Relaxed surfaces of PdS2 (Pbca)

Miller indices refer to the conventional cell with roughly a = 5.5 Å, b = 5.6 Å, c = 8.0 Å. A slab's termination, or an adsorbate's site, needn't be the most stable one. Unless it was free, the lattice is the bulk crystal's, which may come from another functional.

A (001) slab (8 Pd and 16 S atoms), relaxed in r2SCAN:
24
Lattice="5.4798 0 0 0 5.5684 0 0 0 27.3541" pbc="T T F"
S 0.576 0.611 7.179
S 2.164 3.395 7.179
Pd 0.01 2.772 7.83
Pd 2.73 5.557 7.83
S 3.314 2.159 8.422
S 4.906 4.944 8.422
S 0.575 2.177 11.086
S 2.165 4.961 11.086
Pd 5.478 0.008 11.703
Pd 2.741 2.792 11.703
S 3.315 0.625 12.327
S 4.905 3.409 12.327
S 0.575 0.625 15.027
S 2.165 3.409 15.027
Pd 2.739 0.008 15.651
Pd 0.001 2.792 15.651
S 3.315 2.177 16.268
S 4.905 4.961 16.268
S 0.574 2.159 18.932
S 2.166 4.944 18.932
Pd 2.75 2.772 19.524
Pd 5.47 5.557 19.524
S 3.316 0.611 20.175
S 4.904 3.395 20.175
